Relaxed point defects in In5As3Se3 (Cm)

Each is one defect in a periodic cell, named by the atoms that it adds and removes. Nearby atoms may have rearranged, and its site needn't be the most stable one. Unless it was free, the lattice is the bulk crystal's, which may come from another functional.

One Se vacancy (As18In30Se17), relaxed in r2SCANh:
65
Lattice="-8.4544 -6.3508 -6.9202 -16.9089 0 -13.8405 4.9355 0 -13.8407" pbc="T T T"
Se -20.534 -6.325 -32.005
In -18.109 -6.313 -30.915
Se -14.561 -4.293 -28.446
As -17.776 -6.339 -28.321
In -12.021 -4.314 -27.689
In -19.559 -4.688 -27.517
As -15.829 -2.085 -25.268
Se -22.998 -6.331 -25.049
As -19.402 -4.215 -24.964
As -12.118 -4.237 -25.043
In -16.889 -4.201 -24.171
In -13.381 -2.103 -24.243
In -9.656 -4.241 -24.129
Se -13.376 -2.014 -21.581
Se -16.971 -4.319 -21.547
Se -9.687 -4.326 -21.496
As -20.209 -6.316 -21.357
As -12.912 -6.344 -21.39
Se -5.988 -2.004 -21.428
In -14.428 -4.33 -20.768
In -7.108 -4.334 -20.775
In -10.833 -2.041 -20.789
In -21.743 -4.326 -20.693
In -3.409 -1.966 -20.605
Se -10.911 -6.333 -18.155
Se -7.221 -0.003 -18.17
As -21.892 -4.155 -18.053
As -14.583 -4.224 -18.116
As -7.272 -4.228 -18.129
As -18.225 -2.108 -18.122
As -10.946 -2.086 -18.126
As -3.406 -2.097 -17.913
In -19.426 -4.263 -17.218
In -12.14 -4.212 -17.184
In -4.815 -4.172 -17.225
In -15.789 -2.104 -17.176
In -8.484 -2.104 -17.217
In -15.781 -6.327 -17.011
In -12.15 -0.002 -16.991
In -4.808 -0.026 -17.039
In -0.989 -2.101 -16.567
Se -12.177 -4.32 -14.561
Se -5.037 -4.31 -14.583
Se -15.817 -1.991 -14.553
Se -8.568 -1.992 -14.591
As -15.378 -6.284 -14.458
As 2.713 -0.083 -14.509
In 0.935 -1.988 -14.193
In -9.611 -4.345 -13.862
In -13.259 -1.988 -13.807
In -6.035 -1.931 -13.805
As -9.748 -4.222 -11.209
As -13.378 -2.099 -11.154
As -6.144 -2.092 -11.166
Se -9.706 -0.012 -11.249
In -10.966 -6.316 -10.16
In -7.328 -4.224 -10.226
In -10.923 -2.104 -10.219
In -3.708 -2.066 -10.238
In -0.015 -0.021 -10.17
Se -7.382 -4.317 -7.605
Se -3.726 -2.005 -7.626
As 0.356 0 -7.605
In -1.155 -1.997 -6.923
Se -4.964 -0.068 -4.232
